Relaxed point defects in Ag2VAsO6 (P-1)

Each is one defect in a periodic cell, named by the atoms that it adds and removes. Nearby atoms may have rearranged, and its site needn't be the most stable one. Unless it was free, the lattice is the bulk crystal's, which may come from another functional.

Ag in place of one O atom (Ag21As10O59V10, charge +1), loosely relaxed in r2SCAN:
100
Lattice="3.2895 -6.6139 6.4372 9.5306 0.3044 -6.3708 9.7713 6.1699 6.3486" pbc="T T T"
O 9.764 0.323 -4.74
V 7.918 -0.193 -4.648
O 7.964 -1.072 -3.179
Ag 9.465 -2.397 -2.166
O 11.314 2.558 -2.052
O 11.185 -3.794 -1.979
O 3.457 0.164 -1.794
O 9.897 0.173 -1.838
V 8.029 0.654 -1.757
O 12.558 0.072 -1.617
O 6.158 0.182 -1.612
V 14.443 0.496 -1.619
Ag 12.755 -2.379 -1.409
Ag 16.33 4.134 -1.305
As 11.221 1.053 -1.245
O 8.148 1.84 -0.621
O 14.488 -1.231 -0.519
O 8.093 -1.1 -0.489
O 14.492 1.686 -0.508
O 11.188 1.238 0.448
O 11.095 -5.073 0.513
O 4.708 -1.604 0.517
O 4.695 1.314 0.472
O 17.675 4.792 0.55
O 11.125 -1.791 0.633
Ag 6.626 2.417 1.109
As 14.457 -1.284 1.236
As 1.582 -0.94 1.224
As 8.035 -0.933 1.21
Ag 6.417 -3.915 1.307
Ag 13.059 2.249 1.439
Ag 12.647 -3.589 1.461
Ag 15.419 -3.908 1.615
O 13.103 -0.22 1.6
O 6.659 -0.011 1.625
V 11.254 -0.578 1.747
V 4.783 -0.505 1.737
O 15.711 -0.162 1.703
O 9.362 -0.051 1.791
O 2.887 0.005 1.785
O 7.946 -2.448 1.957
O 14.414 3.968 1.984
Ag 9.703 2.482 2.096
Ag 9.611 -3.873 2.235
Ag 16.178 2.684 2.282
O 4.824 -1.481 3.142
O 11.291 1.177 3.121
O 17.656 1.351 3.143
O 11.238 -5.085 3.196
O 11.298 -1.437 3.242
O 17.729 -1.195 3.2
O 4.817 1.054 3.229
O 11.304 5.058 3.221
Ag 17.672 -3.226 3.254
Ag 6.366 -2.755 4.086
Ag 12.843 3.731 4.117
Ag 12.861 -2.681 4.247
O 8.166 2.254 4.344
O 8.122 -4.042 4.42
O 14.553 2.348 4.408
O 6.799 -0.207 4.6
O 13.223 -0.105 4.579
O 19.608 -0.032 4.614
V 11.345 0.358 4.636
V 17.734 0.451 4.603
V 4.851 -6.016 4.706
O 9.481 -0.15 4.727
O 15.881 -0.086 4.738
Ag 9.866 3.652 4.91
Ag 9.69 -2.589 5.015
As 8.098 0.749 5.121
Ag 16.06 3.868 5.07
As 8.053 -5.536 5.215
As 14.511 0.834 5.16
As 20.927 0.888 5.171
Ag 15.918 -2.542 5.381
O 11.366 1.574 5.736
O 17.763 1.606 5.772
O 4.899 -4.861 5.893
O 11.427 -1.361 5.93
O 11.421 5.02 5.883
O 17.79 -1.341 5.969
O 8.001 0.982 6.817
O 8.124 -1.923 6.93
O 14.437 1.014 6.857
O 14.417 -1.919 7.045
As 11.318 -1.163 7.627
As 17.746 -1.126 7.672
Ag 9.795 2.204 7.748
V 8.037 -0.708 8.014
O 9.961 -0.205 7.975
O 16.367 -0.215 8.05
V 14.485 -0.715 8.159
O 12.633 -0.248 8.217
O 19.068 -0.213 8.199
O 11.281 -2.67 8.393
O 11.303 3.733 8.354
Ag 13.037 2.332 8.515
O 14.548 1.044 9.597
O 12.762 -0.347 11.145

Ag in place of one O atom (Ag21As10O59V10, charge -1), loosely relaxed in r2SCAN:
100
Lattice="3.2895 -6.6139 6.4372 9.5306 0.3044 -6.3708 9.7713 6.1699 6.3486" pbc="T T T"
O 9.823 0.276 -4.654
V 7.949 -0.222 -4.64
O 7.954 -1.165 -3.19
Ag 9.467 -2.491 -2.304
O 11.212 -3.774 -1.907
O 11.097 2.54 -1.843
O 9.879 0.025 -1.723
O 12.561 0.13 -1.687
O 3.438 0.16 -1.744
V 8.004 0.488 -1.692
V 14.444 0.587 -1.74
O 6.117 0.047 -1.649
Ag 12.753 -2.359 -1.266
As 4.798 1.035 -1.234
As 11.177 0.986 -1.178
Ag 13.066 3.635 -1.108
O 14.529 -1.131 -0.672
O 14.464 1.789 -0.6
O 8.047 1.659 -0.529
O 8.075 -1.23 -0.432
O 4.759 1.288 0.448
O 4.763 -1.621 0.482
O 11.213 1.139 0.525
O 17.724 4.821 0.518
O 11.23 -5.063 0.568
O 11.209 -1.809 0.668
As 14.532 -1.182 1.091
As 1.639 -0.954 1.234
As 8.071 -0.961 1.256
Ag 6.476 2.51 1.262
Ag 6.491 -3.922 1.476
Ag 13.352 -3.828 1.631
O 13.165 -0.153 1.56
O 15.796 -0.057 1.613
O 6.704 -0.026 1.639
Ag 13.11 2.237 1.605
V 4.842 -0.512 1.697
V 11.31 -0.543 1.714
O 9.394 -0.055 1.781
O 2.954 -0.021 1.753
O 14.491 3.973 1.953
Ag 9.775 -3.838 2.107
O 8.023 -2.443 2.075
Ag 9.743 2.49 2.15
Ag 16.228 2.63 2.22
Ag 16.026 -3.827 2.439
O 4.876 -1.466 3.106
O 4.887 1.14 3.13
O 17.704 -1.242 3.233
O 11.364 1.296 3.171
O 17.719 1.323 3.181
O 11.297 5.05 3.217
O 11.245 -5.203 3.28
O 11.331 -1.294 3.276
Ag 14.621 -1.787 3.586
Ag 6.264 3.582 3.994
Ag 12.278 -3.146 4.169
Ag 6.467 -2.679 4.233
Ag 12.81 3.769 4.223
O 8.178 -4.105 4.372
O 8.084 2.359 4.366
O 14.52 2.395 4.428
O 6.831 -0.122 4.597
O 13.268 -0.079 4.617
V 11.363 0.379 4.625
V 4.862 -5.992 4.72
O 9.487 -0.027 4.692
O 15.866 -0.017 4.688
O 19.637 -0.01 4.668
V 17.761 0.425 4.655
Ag 9.652 3.827 4.936
Ag 9.592 -2.531 5.018
As 8.1 0.851 5.136
Ag 16.133 3.746 5.086
As 14.525 0.897 5.209
As 20.954 0.896 5.229
O 11.453 1.517 5.817
O 17.742 1.578 5.832
O 4.822 -4.833 5.896
O 11.382 -1.376 5.912
O 11.391 5.03 5.888
O 17.797 -1.303 5.951
O 8.1 1.046 6.833
O 14.53 1.051 6.897
O 8.187 -1.928 6.966
O 14.647 -1.923 7.033
As 11.367 -1.169 7.605
As 17.801 -1.123 7.642
Ag 9.889 2.222 7.612
V 8.114 -0.716 8.086
V 14.578 -0.732 8.148
O 12.716 -0.279 8.13
O 10.031 -0.224 8.055
O 16.448 -0.21 8.134
O 19.127 -0.201 8.164
O 11.384 3.697 8.333
O 11.34 -2.682 8.37
Ag 13.137 2.393 8.665
O 14.613 1.059 9.596
O 12.769 -0.323 11.096

Ag in place of one V atom (Ag21As10O60V9, charge -4), loosely relaxed in r2SCAN:
100
Lattice="3.2895 -6.6139 6.4372 9.5306 0.3044 -6.3708 9.7713 6.1699 6.3486" pbc="T T T"
O 9.865 0.193 -4.647
V 7.945 -0.251 -4.441
O 11.393 2.601 -2.087
Ag 9.852 -2.107 -1.935
O 3.363 0.061 -1.683
O 6.053 0.089 -1.674
O 9.959 0.072 -1.703
V 14.267 0.62 -1.702
O 12.561 0.388 -1.601
Ag 12.703 -2.378 -1.381
As 4.714 0.965 -1.18
Ag 7.805 1.23 -1.181
As 10.86 1.313 -1.052
O 14.586 1.833 -0.606
O 14.374 -1.113 -0.451
O 9.477 2.31 -0.415
O 8.143 -1.647 -0.29
O 11.133 -4.852 0.338
O 4.784 1.153 0.524
O 17.677 4.99 0.46
O 4.891 -1.776 0.626
O 11.476 1.139 0.594
O 11.427 -1.719 0.663
As 1.618 -1.04 1.17
As 14.5 -0.986 1.24
Ag 6.684 2.31 1.232
As 8.128 -1.123 1.29
Ag 13.093 2.428 1.281
Ag 6.6 -3.957 1.452
V 11.33 -0.489 1.731
O 2.98 -0.167 1.676
O 6.776 -0.14 1.668
O 9.443 -0.104 1.666
O 15.849 -0.067 1.687
Ag 12.83 -3.975 1.843
V 4.866 -0.571 1.751
O 14.527 -2.534 1.891
O 13.243 -0.064 1.891
O 14.496 3.935 1.94
Ag 9.767 2.535 1.992
Ag 16.413 2.799 2.19
Ag 16.177 -3.903 2.334
O 8.1 -2.47 2.344
Ag 9.768 -3.862 2.371
O 11.277 -5.253 2.852
O 4.934 1.125 3.112
O 17.723 4.717 3.087
O 11.254 4.942 3.125
O 4.807 -1.439 3.242
O 17.716 -1.319 3.216
O 11.272 1.334 3.236
O 17.657 1.265 3.171
O 11.331 -1.281 3.278
O 20.99 2.302 4.084
Ag 6.172 3.442 4.063
Ag 12.716 3.602 4.101
Ag 6.278 -2.751 4.205
O 8.01 2.193 4.288
Ag 12.676 -2.698 4.371
O 14.517 2.347 4.402
O 7.946 -4.095 4.593
O 6.75 -0.294 4.645
O 9.433 -0.14 4.647
O 19.578 -0.042 4.595
V 17.733 0.382 4.637
O 13.151 -0.061 4.741
O 15.828 -0.105 4.667
V 11.274 0.409 4.666
Ag 16.081 3.908 4.883
Ag 9.726 -2.727 4.994
Ag 9.34 3.871 4.96
As 8.016 0.701 5.094
As 20.904 0.92 5.08
Ag 16.108 -2.631 5.153
As 14.514 0.845 5.175
O 4.753 -4.875 5.814
O 17.684 1.506 5.827
O 11.303 4.957 5.817
O 17.765 -1.356 5.923
O 11.26 1.545 5.857
O 11.288 -1.347 5.987
O 8.082 0.96 6.787
O 14.525 -1.851 6.921
O 14.569 1.051 6.868
O 8.297 -1.931 6.966
Ag 9.642 2.396 7.542
As 17.807 -1.161 7.621
As 11.323 -1.143 7.666
V 8.174 -0.755 8.1
V 14.554 -0.739 8.124
O 16.42 -0.289 8.103
O 10.009 -0.17 8.132
O 12.686 -0.246 8.132
O 19.065 -0.219 8.188
O 11.379 3.595 8.221
O 11.258 -2.635 8.464
Ag 13.142 2.305 8.535
O 14.609 0.946 9.548
O 12.711 -0.37 11.002
V 14.562 0.095 11.056

Ag in place of one V atom (Ag21As10O60V9, charge -3, atomic moments summing to 0.9 μB), loosely relaxed in r2SCAN:
100
Lattice="3.2895 -6.6139 6.4372 9.5306 0.3044 -6.3708 9.7713 6.1699 6.3486" pbc="T T T"
O 9.826 0.226 -4.681
V 7.924 -0.221 -4.488
O 11.403 2.621 -2.082
Ag 9.842 -2.146 -1.909
O 10.006 0.037 -1.785
O 3.368 0.06 -1.717
O 6.055 0.05 -1.678
V 14.293 0.66 -1.71
O 12.566 0.408 -1.58
Ag 12.762 -2.4 -1.367
Ag 7.809 1.16 -1.29
As 4.715 0.951 -1.202
As 10.911 1.267 -1.11
O 14.598 1.878 -0.623
O 14.4 -1.084 -0.463
O 9.405 2.215 -0.543
O 8.142 -1.581 -0.32
O 11.13 -4.904 0.389
O 17.623 5.011 0.448
O 4.766 1.145 0.502
O 4.827 -1.782 0.635
O 11.401 -1.707 0.648
O 11.414 1.184 0.58
As 1.601 -1.023 1.203
As 14.491 -0.965 1.23
As 8.103 -1.109 1.28
Ag 6.572 2.332 1.253
Ag 13.106 2.42 1.283
Ag 6.555 -3.972 1.454
O 6.746 -0.124 1.626
V 11.313 -0.49 1.73
O 2.954 -0.144 1.723
O 9.423 -0.107 1.679
O 15.829 -0.053 1.721
V 4.835 -0.574 1.753
O 13.213 -0.041 1.844
Ag 9.761 2.509 1.838
Ag 12.795 -3.939 1.859
O 14.503 -2.515 1.879
O 14.515 3.941 1.949
Ag 16.428 2.808 2.246
Ag 16.17 -3.871 2.319
O 8.042 -2.469 2.311
Ag 9.728 -3.828 2.392
O 11.276 -5.164 2.927
O 4.921 1.154 3.106
O 17.719 4.775 3.051
O 11.259 4.929 3.139
O 4.822 -1.424 3.248
O 17.711 -1.34 3.224
O 11.251 1.333 3.23
O 17.669 1.25 3.174
O 11.324 -1.291 3.266
O 21.026 2.293 4.148
Ag 6.292 3.547 4.122
Ag 12.726 3.594 4.097
Ag 6.317 -2.721 4.238
O 8.069 2.224 4.314
Ag 12.905 -2.548 4.356
O 14.525 2.34 4.411
O 7.99 -4.108 4.568
O 6.756 -0.243 4.626
O 19.591 -0.043 4.6
O 9.436 -0.143 4.673
O 13.161 -0.068 4.7
O 15.842 -0.111 4.696
V 11.274 0.403 4.652
V 17.742 0.383 4.653
Ag 9.695 -2.694 5.017
Ag 16.077 3.863 4.957
As 8.032 0.728 5.11
As 20.922 0.895 5.116
Ag 9.444 3.816 5.058
Ag 16.156 -2.644 5.171
As 14.516 0.835 5.179
O 4.769 -4.867 5.804
O 17.701 1.522 5.828
O 17.793 -1.344 5.938
O 11.298 1.524 5.86
O 11.339 4.954 5.852
O 11.311 -1.389 5.953
O 8.082 0.963 6.807
O 14.506 -1.897 6.937
O 14.533 1.025 6.874
O 8.229 -1.948 6.969
As 11.32 -1.192 7.636
As 17.81 -1.153 7.638
Ag 9.711 2.296 7.609
V 8.151 -0.773 8.112
V 14.543 -0.768 8.131
O 12.667 -0.295 8.139
O 16.405 -0.298 8.092
O 10.003 -0.228 8.108
O 19.054 -0.189 8.213
O 11.336 3.626 8.286
O 11.253 -2.702 8.408
Ag 13.08 2.265 8.495
O 14.579 0.934 9.544
O 12.724 -0.401 11.045
V 14.564 0.095 11.053

V in place of one O atom (Ag20As10O59V11, charge +1, atomic moments summing to 1.8 μB), loosely relaxed in r2SCAN:
100
Lattice="3.2895 -6.6139 6.4372 9.5306 0.3044 -6.3708 9.7713 6.1699 6.3486" pbc="T T T"
V 7.966 -0.214 -4.588
O 9.823 0.216 -4.646
O 7.967 -1.123 -3.127
Ag 9.565 -2.401 -2.075
O 11.317 -3.823 -1.97
O 12.53 0.126 -1.793
O 3.49 -0.032 -1.744
O 6.117 0.006 -1.675
V 14.431 0.601 -1.714
O 11.116 2.6 -1.7
O 9.85 0.086 -1.596
V 7.957 0.535 -1.646
Ag 12.8 -2.355 -1.295
As 4.772 0.946 -1.203
As 11.217 1 -1.204
O 14.4 1.785 -0.578
O 7.89 1.666 -0.466
O 7.986 -1.251 -0.406
O 14.383 -1.06 -0.374
O 11.288 -5.059 0.533
O 11.459 0.967 0.534
O 4.747 1.15 0.481
O 4.786 -1.777 0.617
O 11.002 -1.778 0.564
O 17.619 4.805 0.598
Ag 12.941 3.012 0.666
Ag 13.042 -3.874 1.225
As 1.621 -1.047 1.252
As 7.908 -1.043 1.273
As 14.398 -0.862 1.36
Ag 6.456 2.384 1.519
V 10.924 -0.517 1.599
Ag 6.417 -3.922 1.667
O 6.604 -0.079 1.725
O 15.924 -0.135 1.71
V 4.758 -0.608 1.774
O 2.931 -0.104 1.771
O 9.201 -0.064 1.842
O 14.706 4.128 1.882
O 14.509 -2.467 1.998
O 7.985 -2.488 2.135
Ag 16.22 -3.817 2.186
Ag 16.317 2.625 2.21
Ag 9.78 -3.801 2.295
Ag 9.978 2.888 2.531
O 13.983 1.888 2.625
V 12.922 0.632 2.9
O 11.76 -1.11 3.073
O 17.801 1.279 3.132
O 11.434 4.928 3.136
O 4.851 1.151 3.164
O 11.27 1.298 3.162
O 4.843 -1.47 3.254
O 17.73 -1.34 3.309
O 11.292 -5.128 3.353
Ag 12.479 -3.049 3.936
Ag 13.438 3.867 3.962
Ag 6.449 3.715 4.261
O 8.118 2.259 4.436
O 8.088 -4.163 4.457
Ag 6.308 -2.773 4.475
Ag 15.823 -2.212 4.577
O 6.757 -0.176 4.659
O 9.434 -0.205 4.685
O 19.676 -0.012 4.677
O 13.36 0.224 4.662
V 17.803 0.517 4.685
O 15.923 0.17 4.762
V 11.282 0.293 4.883
Ag 9.666 -2.706 5.135
Ag 16.01 3.615 5.052
As 8.096 0.734 5.176
As 21.024 0.862 5.192
As 14.722 1.311 5.307
Ag 9.629 3.661 5.296
O 17.855 1.779 5.739
O 5.013 -4.983 5.865
O 11.441 -1.388 5.927
O 17.818 -1.165 5.922
O 11.269 1.539 5.921
O 11.412 4.888 5.916
O 14.749 -1.882 6.938
O 8.154 0.907 6.863
O 14.554 1.045 6.999
O 8.306 -2.08 7.051
As 17.915 -0.968 7.604
As 11.425 -1.253 7.652
Ag 9.816 2.136 7.953
V 8.188 -0.852 8.144
V 14.663 -0.743 8.133
O 12.776 -0.367 8.147
O 10.088 -0.327 8.114
O 16.516 -0.169 8.15
O 19.201 -0.012 8.168
O 11.401 -2.789 8.337
O 11.363 3.651 8.426
Ag 13.091 2.253 8.618
O 14.633 0.919 9.613
O 12.813 -0.432 11.129
V 14.67 0.013 11.068

V in place of one O atom (Ag20As10O59V11, charge +3), loosely relaxed in r2SCAN:
100
Lattice="3.2895 -6.6139 6.4372 9.5306 0.3044 -6.3708 9.7713 6.1699 6.3486" pbc="T T T"
V 7.965 -0.135 -4.672
O 9.821 0.375 -4.728
O 7.989 -1.071 -3.23
Ag 9.444 -2.399 -2.166
O 11.215 -3.772 -2.071
O 3.473 0.084 -1.793
V 14.294 0.735 -1.771
Ag 12.291 -1.855 -1.747
O 6.151 0.108 -1.708
O 9.86 0.186 -1.659
O 12.46 0.424 -1.66
V 8.039 0.625 -1.713
As 4.793 1.03 -1.276
As 11.044 1.376 -1.118
O 14.46 1.982 -0.674
O 14.374 -1.074 -0.626
O 7.987 1.808 -0.571
O 8.044 -1.166 -0.472
Ag 12.811 3.403 -0.351
O 4.734 1.241 0.418
O 11.207 -4.964 0.5
O 4.699 -1.726 0.538
O 17.724 4.892 0.499
O 11.123 -1.762 0.621
O 11.149 1.175 0.621
As 14.043 -1.46 0.988
As 1.585 -0.953 1.205
As 8.009 -0.998 1.228
Ag 13.021 -3.79 1.399
Ag 6.519 2.355 1.436
Ag 6.411 -3.946 1.593
O 13.059 -0.178 1.603
O 6.633 -0.084 1.641
V 4.786 -0.556 1.699
V 11.15 -0.534 1.703
O 2.914 -0.056 1.744
O 9.295 -0.067 1.818
O 15.565 -0.67 1.885
O 14.694 3.944 1.911
O 7.987 -2.496 1.999
Ag 13.475 2.01 1.987
Ag 9.833 2.49 2.145
Ag 9.772 -3.755 2.346
Ag 16.663 2.911 2.54
O 4.815 1.221 3.094
O 11.326 -5.062 3.243
O 17.652 -1.604 3.235
O 4.757 -1.418 3.164
O 17.544 0.938 3.164
O 11.348 4.938 3.19
O 11.288 -1.351 3.254
O 11.332 1.272 3.289
V 15.958 -1.348 3.434
O 15.117 -2.771 3.584
Ag 12.697 -2.968 4.283
Ag 6.319 -2.67 4.28
Ag 6.354 3.507 4.278
Ag 12.951 3.794 4.347
O 8.056 -4.082 4.382
O 14.595 2.25 4.366
O 8.156 2.268 4.531
O 13.214 -0.176 4.631
O 6.69 -0.144 4.574
O 19.697 0.04 4.644
V 4.919 -6.027 4.698
O 9.416 -0.234 4.715
V 11.298 0.272 4.65
O 15.822 -0.16 4.811
V 17.927 0.361 4.808
Ag 9.699 3.804 4.888
Ag 9.633 -2.703 5.088
As 8.048 0.687 5.082
As 21.048 0.977 5.173
Ag 16.015 3.806 5.2
As 14.414 0.825 5.251
O 4.983 -4.828 5.819
O 17.782 1.654 5.76
O 11.292 1.316 5.935
O 11.398 5.018 5.861
O 11.408 -1.552 5.959
O 17.845 -1.25 5.954
O 8.005 0.801 6.856
O 14.523 1.019 6.91
O 8.237 -1.927 6.951
O 14.597 -1.915 6.97
Ag 9.736 2.322 7.458
As 11.489 -1.344 7.635
As 17.883 -1.124 7.685
V 8.358 -0.653 7.954
Ag 6.301 -4.32 8.102
O 10.097 -0.4 8.128
O 16.473 -0.28 8.115
O 19.152 -0.106 8.144
V 14.612 -0.784 8.186
O 12.732 -0.344 8.171
O 11.26 3.713 8.322
O 11.363 -2.773 8.518
Ag 13.056 2.315 8.564
O 14.615 0.952 9.527
O 12.817 -0.316 11.103

V in place of one O atom (Ag20As10O59V11, charge +5), loosely relaxed in r2SCAN:
100
Lattice="3.2895 -6.6139 6.4372 9.5306 0.3044 -6.3708 9.7713 6.1699 6.3486" pbc="T T T"
O 9.813 0.418 -4.786
V 7.987 -0.144 -4.7
O 8.059 -1.027 -3.206
Ag 9.479 -2.367 -2.227
Ag 12.601 -2.123 -1.93
O 9.931 0.412 -1.915
O 3.478 0.148 -1.79
V 8.012 0.708 -1.787
O 6.168 0.151 -1.714
O 12.561 0.343 -1.682
V 14.459 0.67 -1.711
As 11.214 1.261 -1.253
O 8.041 1.905 -0.663
O 14.47 -1.165 -0.478
O 8.139 -0.995 -0.509
O 14.574 1.834 -0.536
Ag 13.013 3.227 0.161
O 11.081 -5.056 0.426
O 4.768 1.34 0.375
O 11.165 1.508 0.416
O 10.986 -1.446 0.495
O 17.741 4.824 0.535
O 4.676 -1.597 0.554
As 13.697 -1.595 0.981
Ag 6.582 2.49 1.103
As 1.664 -0.837 1.216
As 8.024 -0.827 1.193
Ag 12.907 -3.895 1.327
Ag 6.481 -3.892 1.527
O 13.01 -0.105 1.538
As 14.616 5.456 1.459
O 6.621 0.042 1.605
V 4.776 -0.441 1.732
V 11.079 -0.339 1.7
O 2.944 0.134 1.756
O 9.258 0.185 1.8
O 8.007 -2.343 1.937
O 1.588 -2.336 2.012
Ag 9.888 2.682 2.138
Ag 9.703 -3.738 2.17
Ag 13.915 1.754 2.245
O 14.702 3.948 2.196
O 15.069 -1.684 2.349
Ag 16.847 2.962 2.73
O 11.187 -1.266 3.149
O 11.245 -5.027 3.157
O 4.798 -1.354 3.191
O 17.406 0.493 3.151
O 4.942 1.222 3.217
O 11.348 1.319 3.174
O 11.387 4.971 3.241
Ag 6.295 3.345 3.807
O 17.024 -2.531 3.857
V 15.459 -2.148 3.959
Ag 12.324 -2.934 4.051
Ag 6.31 -2.702 4.189
O 20.874 2.359 4.246
O 8.096 -4.034 4.317
O 8.173 2.339 4.337
O 14.525 -3.691 4.435
O 14.864 2.149 4.387
O 6.808 -0.197 4.61
O 13.236 -0.119 4.576
O 19.601 -0.089 4.593
V 11.369 0.414 4.622
Ag 13.152 3.858 4.6
V 4.894 -6.001 4.673
Ag 9.714 3.904 4.738
O 9.497 -0.098 4.769
O 15.773 -0.507 4.856
V 17.837 0.008 4.945
Ag 9.517 -2.499 4.999
As 8.093 0.806 4.999
As 8.096 -5.529 5.118
As 20.943 0.912 5.098
As 14.553 0.715 5.232
Ag 16.09 3.864 5.309
O 4.938 -4.785 5.788
O 17.649 1.359 5.781
O 11.43 1.545 5.818
O 11.386 -1.396 5.883
O 11.428 5.079 5.877
O 17.889 -1.383 6.155
O 8.025 1.052 6.766
O 14.63 0.971 6.887
O 14.701 -1.954 7.036
Ag 6.486 -3.699 7.278
Ag 9.793 2.592 7.293
O 8.076 -1.754 7.41
As 11.505 -1.227 7.559
V 8.458 -0.263 7.939
O 12.807 -0.318 8.115
O 10.212 -0.162 8.065
V 14.671 -0.785 8.217
O 16.515 -0.245 8.205
O 19.185 -0.121 8.226
Ag 12.98 2.214 8.314
O 11.319 -2.668 8.409
O 14.607 0.979 9.513
O 12.772 -0.307 11.048

V in place of one O atom (Ag20As10O59V11, charge -1), loosely relaxed in r2SCAN:
100
Lattice="3.2895 -6.6139 6.4372 9.5306 0.3044 -6.3708 9.7713 6.1699 6.3486" pbc="T T T"
O 9.822 0.239 -4.679
V 7.968 -0.219 -4.627
O 7.973 -1.138 -3.174
Ag 9.542 -2.436 -2.121
O 11.327 -3.818 -1.991
O 3.5 0.008 -1.771
O 12.534 0.124 -1.763
O 11.152 2.563 -1.82
O 6.118 0.001 -1.698
O 9.849 0.077 -1.654
V 7.97 0.519 -1.686
V 14.426 0.599 -1.656
Ag 12.831 -2.347 -1.278
As 4.791 0.959 -1.213
As 11.202 0.997 -1.197
O 14.392 1.835 -0.586
O 7.966 -1.272 -0.452
O 7.901 1.653 -0.502
O 14.396 -0.998 -0.325
O 11.276 -5.047 0.517
O 4.755 1.146 0.472
O 11.36 1.083 0.505
O 17.657 4.815 0.544
O 4.72 -1.778 0.613
O 11.219 -1.709 0.553
Ag 12.867 2.937 0.853
Ag 13.027 -3.846 1.243
As 1.623 -1.028 1.243
As 7.952 -1.021 1.232
As 14.378 -0.855 1.431
Ag 6.461 2.371 1.488
Ag 6.507 -3.928 1.566
V 10.973 -0.514 1.68
O 6.592 -0.133 1.702
V 4.759 -0.628 1.796
O 2.929 -0.105 1.804
O 15.923 -0.1 1.752
O 9.178 0.027 1.754
O 14.584 -2.496 1.947
O 14.685 4.11 1.928
O 8.051 -2.476 2.089
Ag 9.89 -3.732 2.236
Ag 16.273 -3.807 2.289
Ag 16.201 2.56 2.326
Ag 9.812 2.691 2.353
O 13.812 1.95 2.811
V 12.835 0.555 2.952
O 11.112 1.194 3.109
O 11.684 -1.184 3.208
O 4.86 1.099 3.171
O 17.795 1.316 3.172
O 11.416 5.009 3.175
O 11.287 -5.144 3.316
O 4.836 -1.518 3.257
O 17.756 -1.31 3.322
Ag 12.58 -3 4.009
Ag 13.26 3.8 4.09
Ag 6.426 3.678 4.26
Ag 6.347 -2.758 4.4
O 8.112 2.249 4.434
O 8.123 -4.143 4.459
Ag 15.825 -2.225 4.681
O 6.755 -0.17 4.681
O 9.443 -0.217 4.72
O 19.699 -0.028 4.66
V 17.816 0.501 4.697
O 13.423 0.062 4.769
O 15.966 0.138 4.808
V 11.374 0.307 4.814
Ag 9.676 -2.655 5.1
Ag 15.915 3.616 5.09
Ag 9.719 3.663 5.118
As 8.117 0.725 5.178
As 21.028 0.872 5.175
As 14.681 1.23 5.302
O 11.407 1.63 5.796
O 17.911 1.726 5.794
O 5.028 -4.969 5.899
O 17.848 -1.216 5.934
O 11.45 4.911 5.91
O 11.449 -1.393 5.952
O 8.131 0.932 6.868
O 14.707 -1.896 6.98
O 14.582 1.036 7.034
O 8.288 -2.056 7.065
As 17.917 -1.008 7.617
As 11.409 -1.218 7.656
Ag 9.815 2.177 7.776
V 14.657 -0.72 8.138
O 10.075 -0.276 8.1
O 16.524 -0.178 8.133
V 8.175 -0.823 8.151
O 12.76 -0.339 8.172
O 19.205 -0.035 8.151
O 11.344 -2.738 8.389
O 11.325 3.667 8.415
Ag 13.039 2.23 8.5
O 14.642 1.003 9.637
O 12.836 -0.407 11.138
V 14.688 0.066 11.059

V in place of one O atom (Ag20As10O59V11, charge +2, atomic moments summing to 0.9 μB), loosely relaxed in r2SCAN:
100
Lattice="3.2895 -6.6139 6.4372 9.5306 0.3044 -6.3708 9.7713 6.1699 6.3486" pbc="T T T"
V 7.943 -0.139 -4.666
O 9.808 0.367 -4.739
O 7.996 -1.071 -3.223
Ag 9.447 -2.411 -2.154
O 11.234 -3.764 -2.048
Ag 12.355 -1.867 -1.755
O 3.481 0.089 -1.809
V 14.332 0.76 -1.783
O 6.162 0.1 -1.701
O 9.879 0.189 -1.676
V 8.057 0.62 -1.721
O 12.49 0.42 -1.648
As 4.805 1.027 -1.282
As 11.069 1.37 -1.123
O 14.473 2.015 -0.698
O 14.43 -1.044 -0.625
O 8.006 1.796 -0.571
O 8.057 -1.174 -0.479
Ag 12.806 3.435 -0.379
O 4.729 1.232 0.41
O 11.194 -4.967 0.514
O 4.689 -1.722 0.526
O 17.69 4.89 0.505
O 11.109 -1.771 0.612
O 11.139 1.173 0.615
As 14.073 -1.442 0.982
As 1.578 -0.958 1.215
As 8.007 -1.003 1.22
Ag 12.999 -3.771 1.433
Ag 6.514 2.367 1.452
Ag 6.402 -3.976 1.616
O 13.051 -0.182 1.579
O 6.63 -0.082 1.613
V 4.784 -0.557 1.692
V 11.149 -0.552 1.706
O 2.906 -0.06 1.76
O 9.291 -0.083 1.828
O 15.555 -0.643 1.905
O 14.664 3.938 1.944
O 7.97 -2.502 1.991
Ag 13.382 2.035 1.986
Ag 9.796 2.509 2.097
Ag 9.785 -3.728 2.367
Ag 16.668 2.893 2.474
O 4.808 1.225 3.073
O 11.326 -5.064 3.242
O 4.779 -1.42 3.155
O 11.302 -1.387 3.24
O 17.521 0.94 3.213
O 11.314 1.225 3.239
O 11.336 4.937 3.207
O 17.65 -1.646 3.31
V 15.968 -1.379 3.459
O 15.111 -2.796 3.572
Ag 6.383 -2.625 4.294
Ag 6.463 3.589 4.291
O 8.087 -4.085 4.377
Ag 12.743 -2.941 4.409
O 14.591 2.234 4.367
O 8.223 2.282 4.438
Ag 12.936 3.775 4.361
O 6.725 -0.085 4.523
O 13.238 -0.209 4.567
V 11.307 0.264 4.638
V 4.925 -6.022 4.698
O 19.703 0.042 4.65
O 9.443 -0.195 4.754
O 15.827 -0.187 4.845
V 17.921 0.366 4.818
Ag 9.739 3.773 4.96
Ag 9.664 -2.693 5.121
As 8.068 0.742 5.103
As 14.405 0.8 5.236
As 21.047 0.976 5.185
Ag 16.015 3.803 5.172
O 5.001 -4.823 5.821
O 17.792 1.652 5.788
O 11.449 1.368 5.865
O 11.416 5.021 5.87
O 11.435 -1.504 5.962
O 17.856 -1.262 5.979
O 7.967 0.877 6.828
O 8.138 -2.018 6.922
O 14.49 1.003 6.898
O 14.545 -1.941 6.989
Ag 9.854 2.141 7.535
As 11.388 -1.262 7.651
As 17.857 -1.132 7.704
V 8.17 -0.733 7.929
Ag 6.3 -4.292 8.043
O 10.039 -0.298 8.044
O 16.435 -0.291 8.102
V 14.558 -0.799 8.194
O 12.708 -0.336 8.198
O 19.127 -0.118 8.179
O 11.247 3.707 8.327
O 11.322 -2.724 8.497
Ag 12.998 2.255 8.514
O 14.61 0.956 9.531
O 12.826 -0.312 11.13
